Relaxed structures: CaMg2Al2Se6

In CaMg2Al2Se6, every Mg atom was replaced by Zn or Cd. Each began in the structure of CaMg2Al2Se6, and the atoms and the lattice relaxed within its symmetry.

CaMg2Al2Se6 (P1), relaxed in r2SCAN (our DFT code):
11
Lattice="3.8031 2.107 6.4685 -3.6536 2.1211 6.3829 0.087 -4.3334 6.458" pbc="T T T"
Ca -1.363 2.118 6.927
Se 0.182 -0.3 7.102
Se 3.422 2.017 7.594
Al 0.219 -0.138 9.494
Se -0.64 2.121 10.062
Se 2.439 -0.408 10.367
Se -1.33 -1.693 10.49
Mg -1.034 2.207 12.674
Mg 2.669 -0.322 12.91
Se 0.261 0.166 13.605
Al 0.327 0.034 15.972

CaMg2Al2Se6 (P1), relaxed in WC (GPAW):
11
Lattice="3.7894 2.0913 6.4128 -3.6256 2.1007 6.3207 0.09 -4.326 6.4086" pbc="T T T"
Ca -1.381 2.092 6.888
Se 0.169 -0.308 7.02
Se 3.381 1.994 7.628
Al 0.24 -0.15 9.416
Se -0.654 2.104 9.955
Se 2.488 -0.362 10.248
Se -1.291 -1.726 10.416
Mg -1.017 2.2 12.565
Mg 2.684 -0.372 12.793
Se 0.263 0.125 13.435
Al 0.359 0.006 15.81

CaZn2Al2Se6 (P1), relaxed in PBEsol (our DFT code):
11
Lattice="3.6896 2.0153 6.3257 -3.4796 2.0342 6.2021 0.1212 -4.2253 6.3202" pbc="T T T"
Ca -1.351 2.008 6.775
Se 0.215 -0.389 6.902
Se 3.114 1.957 7.452
Al 0.327 -0.167 9.3
Se -0.695 2.022 9.868
Se 2.593 -0.207 10.13
Se -1.052 -1.894 10.234
Zn -0.943 2.111 12.359
Zn 2.6 -0.385 12.534
Se 0.312 0.152 13.228
Al 0.458 -0.034 15.608

CaCd2Al2Se6 (P1), relaxed in PBEsol (our DFT code):
11
Lattice="3.7524 2.0803 6.475 -3.6205 2.1048 6.3949 0.0865 -4.3918 6.5004" pbc="T T T"
Se -0.401 -0.072 1.406
Ca -1.432 2.075 6.869
Se 0.117 -0.288 7.139
Al 0.211 -0.162 9.532
Se -0.679 2.094 10.082
Se 2.496 -0.39 10.308
Se -1.287 -1.785 10.512
Cd -0.989 2.227 12.723
Cd 2.689 -0.488 12.896
Se 0.192 0.013 13.611
Al 0.323 -0.084 15.976

CaCd2Al2Se6 (P1), relaxed in WC (GPAW):
11
Lattice="3.7543 2.0758 6.4747 -3.6178 2.101 6.3918 0.0893 -4.3956 6.5027" pbc="T T T"
Se -0.416 -0.072 1.416
Ca -1.439 2.068 6.871
Se 0.12 -0.296 7.135
Al 0.221 -0.168 9.531
Se -0.674 2.089 10.082
Se 2.508 -0.389 10.307
Se -1.277 -1.794 10.513
Cd -0.985 2.219 12.721
Cd 2.693 -0.501 12.894
Se 0.196 0.004 13.603
Al 0.334 -0.093 15.972

CaCd2Al2Se6 (P1), held on the lattice of CaMg2Al2Se6, relaxed in r2SCAN (our DFT code):
11
Lattice="3.8029 2.1075 6.4686 -3.6534 2.1216 6.3831 0.087 -4.3323 6.4575" pbc="T T T"
Se -0.36 -0.067 1.414
Ca -1.421 2.12 6.874
Se 0.149 -0.23 7.104
Al 0.197 -0.138 9.49
Se -0.648 2.12 10.049
Se 2.451 -0.425 10.285
Se -1.359 -1.693 10.471
Cd -0.979 2.31 12.69
Cd 2.751 -0.392 12.871
Se 0.238 0.101 13.565
Al 0.327 -0.001 15.913

CaCd2Al2Se6 (P1), held on the lattice of CaMg2Al2Se6, relaxed in PBEsol (our DFT code):
11
Lattice="3.7837 2.0935 6.4072 -3.6255 2.1023 6.3186 0.0867 -4.3228 6.4024" pbc="T T T"
Se -0.422 -0.057 1.445
Ca -1.455 2.1 6.848
Se 0.133 -0.237 7.019
Al 0.222 -0.15 9.409
Se -0.666 2.102 9.954
Se 2.511 -0.364 10.155
Se -1.298 -1.747 10.39
Cd -0.971 2.283 12.585
Cd 2.745 -0.416 12.727
Se 0.235 0.067 13.396
Al 0.364 -0.031 15.754
